Relaxed structures: C2/m Nb6C5(021) on Fm-3m LiF(100)

2 cells of Nb6C5(021) on 10 of LiF(100), with [100] along [011]; the film is strained by +5.0% and −2.3% in the plane and −0.4% along its normal. The learned potential PET-MAD placed the film on the substrate, for up to three pairs of terminations. DFT then relaxed up to 6 Å on each side of the interface, with the rest of the substrate held and the rest of the film rigid, and the same atoms of each slab alone.

The interface (40 C, 90 F, 90 Li and 48 Nb atoms), relaxed in r2SCAN+rVV10:
268
Lattice="-5.6093 0 0 -2.8046 -14.0232 0 0 0 44.8" pbc="T T F"
F -7.007 -12.621 6.662
F -4.202 -12.621 6.662
Li -5.608 -11.221 6.745
Li -2.803 -11.221 6.745
F -7.007 -9.817 6.662
F -4.202 -9.817 6.662
Li -5.608 -8.416 6.745
Li -2.803 -8.416 6.745
F -7.007 -7.012 6.662
F -4.202 -7.012 6.662
Li -5.608 -5.611 6.745
Li -2.803 -5.611 6.745
F -4.202 -4.207 6.662
F -1.398 -4.207 6.662
Li -5.608 -2.807 6.745
Li -2.803 -2.807 6.745
F -4.202 -1.403 6.662
F -1.398 -1.403 6.662
Li -5.608 -0.002 6.745
Li -2.803 -0.002 6.745
Li -7.007 -12.619 8.678
Li -4.203 -12.619 8.678
F -5.607 -11.219 8.689
F -2.802 -11.219 8.689
Li -7.007 -9.815 8.678
Li -4.203 -9.815 8.678
F -5.607 -8.415 8.689
F -2.802 -8.415 8.689
Li -7.007 -7.01 8.678
Li -4.203 -7.01 8.678
F -5.607 -5.61 8.689
F -2.802 -5.61 8.689
Li -4.203 -4.205 8.678
Li -1.398 -4.205 8.678
F -5.607 -2.805 8.689
F -2.802 -2.805 8.689
Li -4.203 -1.401 8.678
Li -1.398 -1.401 8.678
F -5.607 -0.001 8.689
F -2.802 -0.001 8.689
F -7.012 -12.621 10.678
F -4.207 -12.621 10.678
Li -5.609 -11.219 10.678
Li -2.805 -11.219 10.678
F -7.012 -9.816 10.678
F -4.207 -9.816 10.678
Li -5.609 -8.414 10.678
Li -2.805 -8.414 10.678
F -4.207 -7.012 10.678
F -1.402 -7.012 10.678
Li -5.609 -5.609 10.678
Li -2.805 -5.609 10.678
F -4.207 -4.207 10.678
F -1.402 -4.207 10.678
Li -5.609 -2.805 10.678
Li -2.805 -2.805 10.678
F -4.207 -1.402 10.678
F -1.402 -1.402 10.678
Li -2.805 0 10.678
Li 0 0 10.678
Li -7.012 -12.621 12.661
Li -4.207 -12.621 12.661
F -5.609 -11.219 12.661
F -2.805 -11.219 12.661
Li -7.012 -9.816 12.661
Li -4.207 -9.816 12.661
F -5.609 -8.414 12.661
F -2.805 -8.414 12.661
Li -4.207 -7.012 12.661
Li -1.402 -7.012 12.661
F -5.609 -5.609 12.661
F -2.805 -5.609 12.661
Li -4.207 -4.207 12.661
Li -1.402 -4.207 12.661
F -5.609 -2.805 12.661
F -2.805 -2.805 12.661
Li -4.207 -1.402 12.661
Li -1.402 -1.402 12.661
F -2.805 0 12.661
F 0 0 12.661
F -7.012 -12.621 14.644
F -4.207 -12.621 14.644
Li -5.609 -11.219 14.644
Li -2.805 -11.219 14.644
F -7.012 -9.816 14.644
F -4.207 -9.816 14.644
Li -5.609 -8.414 14.644
Li -2.805 -8.414 14.644
F -4.207 -7.012 14.644
F -1.402 -7.012 14.644
Li -5.609 -5.609 14.644
Li -2.805 -5.609 14.644
F -4.207 -4.207 14.644
F -1.402 -4.207 14.644
Li -5.609 -2.805 14.644
Li -2.805 -2.805 14.644
F -4.207 -1.402 14.644
F -1.402 -1.402 14.644
Li -2.805 0 14.644
Li 0 0 14.644
Li -7.012 -12.621 16.628
Li -4.207 -12.621 16.628
F -5.609 -11.219 16.628
F -2.805 -11.219 16.628
Li -7.012 -9.816 16.628
Li -4.207 -9.816 16.628
F -5.609 -8.414 16.628
F -2.805 -8.414 16.628
Li -4.207 -7.012 16.628
Li -1.402 -7.012 16.628
F -5.609 -5.609 16.628
F -2.805 -5.609 16.628
Li -4.207 -4.207 16.628
Li -1.402 -4.207 16.628
F -5.609 -2.805 16.628
F -2.805 -2.805 16.628
Li -4.207 -1.402 16.628
Li -1.402 -1.402 16.628
F -2.805 0 16.628
F 0 0 16.628
Li -5.601 -14.015 18.582
Li -2.818 -14.01 18.585
F -7.024 -12.596 18.575
F -4.211 -12.6 18.593
Li -5.613 -11.199 18.625
Li -2.825 -11.204 18.616
Li -5.62 -8.431 18.637
Li -5.612 -5.613 18.643
Li -2.824 -5.62 18.631
F -4.203 -4.249 18.622
F -1.416 -4.25 18.618
Li -5.608 -2.814 18.589
Li -2.805 -2.812 18.588
F -4.207 -1.391 18.57
F -1.402 -1.394 18.58
F -7.026 -9.8 18.653
F -4.223 -9.799 18.655
Li -2.828 -8.428 18.669
F -4.228 -7.021 18.68
F -1.414 -7.024 18.663
Li -7.01 -12.598 20.448
F -5.626 -13.965 20.528
F -5.603 -2.802 20.482
F -2.803 -2.813 20.502
Li -4.229 -1.406 20.505
Li -1.367 -1.425 20.529
F -2.796 -13.966 20.557
Li -4.247 -12.599 20.604
F -5.632 -11.23 20.599
Li -1.453 -7.05 20.572
Li -4.223 -4.154 20.627
Li -1.391 -4.148 20.616
F -2.838 -11.259 20.652
Li -7.061 -9.864 20.731
Li -4.215 -9.84 20.687
F -2.842 -8.414 20.689
Li -4.243 -7.04 20.738
F -5.649 -5.626 20.692
F -5.646 -8.429 20.829
F -2.823 -5.68 20.826
F -4.143 -1.331 22.342
Li -2.797 -2.675 22.425
F -1.413 -1.384 22.429
F -1.409 -4.019 22.544
Li -2.73 -0.084 22.459
Li -0.061 -0.133 22.502
F -4.271 -12.685 22.584
F -7.074 -10.13 22.608
Li -5.641 -5.216 22.602
F -4.205 -4.055 22.601
Li -2.898 -11.386 22.711
Li -5.654 -8.764 22.826
Li -2.81 -5.228 22.857
Li -5.591 -2.629 22.948
F -4.207 -9.965 23.049
Li -5.66 -11.393 23.117
F -4.978 -6.858 23.094
F -7.112 -12.878 23.257
Li -2.667 -9.035 23.717
F -1.856 -6.072 24.161
C -6.531 -8.807 24.915
C -5.14 -1.715 24.907
Nb -7.105 -13.959 25.205
Nb -5.725 -7.017 25.171
Nb -4.859 -9.76 25.878
C -3.907 -7.84 25.863
Nb -3.499 -2.714 25.878
C -2.549 -0.785 25.873
Nb -4.27 -12.917 26.428
C -3.157 -10.908 26.4
Nb -2.833 -5.919 26.355
C -1.796 -3.859 26.428
Nb -2.076 -8.868 26.643
Nb -0.692 -1.832 26.594
C -8.06 -13.817 27.099
C -6.669 -6.805 27.09
Nb -5.718 -4.698 27.445
Nb -7.106 -11.712 27.464
C -5.932 -9.768 27.678
C -4.573 -2.757 27.666
Nb -4.961 -7.685 27.959
Nb -3.559 -0.692 27.983
C -5.177 -12.759 28.275
C -3.792 -5.745 28.252
Nb -4.187 -10.802 28.549
Nb -2.811 -3.812 28.528
Nb -3.279 -13.608 29.188
Nb -1.886 -6.596 29.172
C -7.908 -11.666 29.423
C -6.517 -4.654 29.403
Nb -6.751 -9.716 29.747
Nb -5.352 -2.707 29.746
C -5.779 -7.65 30.006
C -4.375 -0.639 30.016
Nb -6.062 -12.694 30.213
Nb -4.664 -5.692 30.194
C -5.038 -10.624 30.579
C -3.636 -3.612 30.579
Nb -4.028 -8.55 30.954
Nb -2.626 -1.538 30.954
C -4.314 -13.588 31.164
C -2.912 -6.576 31.164
Nb -3.323 -11.53 31.392
Nb -1.921 -4.519 31.392
C -2.164 -9.572 31.735
C -0.762 -2.561 31.735
Nb -6.79 -7.629 31.967
Nb -5.388 -0.618 31.967
Nb -5.871 -10.402 32.663
Nb -4.469 -3.391 32.663
C -4.885 -8.461 32.894
C -3.483 -1.45 32.894
Nb -5.136 -13.512 33.246
Nb -3.734 -6.5 33.246
C -4.137 -11.451 33.466
C -2.735 -4.44 33.466
Nb -3.026 -9.469 33.685
Nb -1.623 -2.457 33.685
C -2.01 -7.408 34.051
C -0.608 -0.397 34.051
Nb -8.043 -12.364 34.428
Nb -6.641 -5.353 34.428
C -6.899 -10.387 34.653
C -5.497 -3.376 34.653
Nb -5.855 -8.316 34.824
Nb -4.453 -1.304 34.824
C -6.145 -13.363 35.199
C -4.742 -6.352 35.199
Nb -5.122 -11.419 35.424
Nb -3.72 -4.408 35.424
Nb -2.816 -7.296 36.129
Nb -1.413 -0.285 36.129
C -3.286 -12.258 36.428
C -1.884 -5.246 36.428
Nb -7.617 -10.238 36.63
Nb -6.215 -3.227 36.63
C -6.644 -8.262 36.989
C -5.242 -1.25 36.989
Nb -7.006 -13.259 37.069
Nb -5.604 -6.247 37.069
C -5.976 -11.185 37.592
Nb -4.89 -9.109 37.578
C -4.573 -4.174 37.592
Nb -3.488 -2.097 37.578
C -3.948 -7.175 38.072
C -2.546 -0.164 38.072
Nb -4.425 -12.334 38.203
Nb -3.023 -5.322 38.203

The strained slab of C2/m Nb6C5(021) alone (40 C and 48 Nb atoms), relaxed in r2SCAN+rVV10:
88
Lattice="-5.6093 0 0 -2.8046 -14.0232 0 0 0 26.88" pbc="T T F"
C -6.534 -8.74 6.766
C -5.132 -1.728 6.766
Nb -7.122 -13.998 7.123
Nb -5.719 -6.987 7.123
Nb -4.931 -9.765 7.74
Nb -3.528 -2.753 7.74
C -3.981 -7.827 7.794
C -2.579 -0.816 7.794
Nb -4.306 -12.925 8.327
C -3.229 -10.904 8.295
Nb -2.903 -5.914 8.327
C -1.827 -3.892 8.295
Nb -2.112 -8.865 8.452
Nb -0.71 -1.854 8.452
C -8.108 -13.828 8.987
C -6.705 -6.816 8.987
Nb -7.161 -11.713 9.354
Nb -5.759 -4.701 9.354
C -6.009 -9.773 9.548
C -4.607 -2.761 9.548
Nb -5.01 -7.72 9.877
Nb -3.607 -0.708 9.877
C -5.229 -12.762 10.169
C -3.826 -5.75 10.169
Nb -4.242 -10.799 10.439
Nb -2.84 -3.788 10.439
Nb -3.326 -13.606 11.084
Nb -1.924 -6.594 11.084
C -2.351 -11.663 11.313
C -0.949 -4.651 11.313
Nb -6.802 -9.72 11.641
Nb -5.4 -2.708 11.641
C -5.828 -7.653 11.908
C -4.426 -0.641 11.908
Nb -6.111 -12.696 12.106
Nb -4.709 -5.684 12.106
C -5.086 -10.625 12.476
C -3.684 -3.614 12.476
Nb -4.075 -8.552 12.851
Nb -2.673 -1.54 12.851
C -4.362 -13.589 13.061
C -2.959 -6.577 13.061
Nb -3.371 -11.532 13.289
Nb -1.968 -4.52 13.289
C -2.212 -9.574 13.632
C -0.81 -2.562 13.632
Nb -6.837 -7.631 13.864
Nb -5.435 -0.619 13.864
Nb -5.918 -10.404 14.56
Nb -4.516 -3.392 14.56
C -4.933 -8.463 14.791
C -3.53 -1.451 14.791
Nb -5.184 -13.514 15.142
Nb -3.781 -6.502 15.142
C -4.184 -11.453 15.363
C -2.782 -4.441 15.363
Nb -3.073 -9.47 15.581
Nb -1.671 -2.459 15.581
C -2.057 -7.41 15.948
C -0.655 -0.398 15.948
Nb -2.481 -12.366 16.324
Nb -1.079 -5.354 16.324
C -6.946 -10.389 16.55
C -5.544 -3.377 16.55
Nb -5.902 -8.317 16.721
Nb -4.5 -1.306 16.721
C -6.192 -13.365 17.095
C -4.79 -6.353 17.095
Nb -5.17 -11.421 17.321
Nb -3.767 -4.409 17.321
Nb -2.863 -7.298 18.025
Nb -1.461 -0.286 18.025
C -3.334 -12.259 18.325
C -1.932 -5.247 18.325
Nb -2.055 -10.24 18.527
Nb -0.653 -3.228 18.527
C -6.691 -8.263 18.886
C -5.289 -1.252 18.886
Nb -7.053 -13.261 18.966
Nb -5.651 -6.249 18.966
C -6.023 -11.187 19.488
Nb -4.937 -9.11 19.475
C -4.621 -4.175 19.488
Nb -3.535 -2.099 19.475
C -3.995 -7.177 19.969
C -2.593 -0.165 19.969
Nb -4.472 -12.335 20.1
Nb -3.07 -5.323 20.1
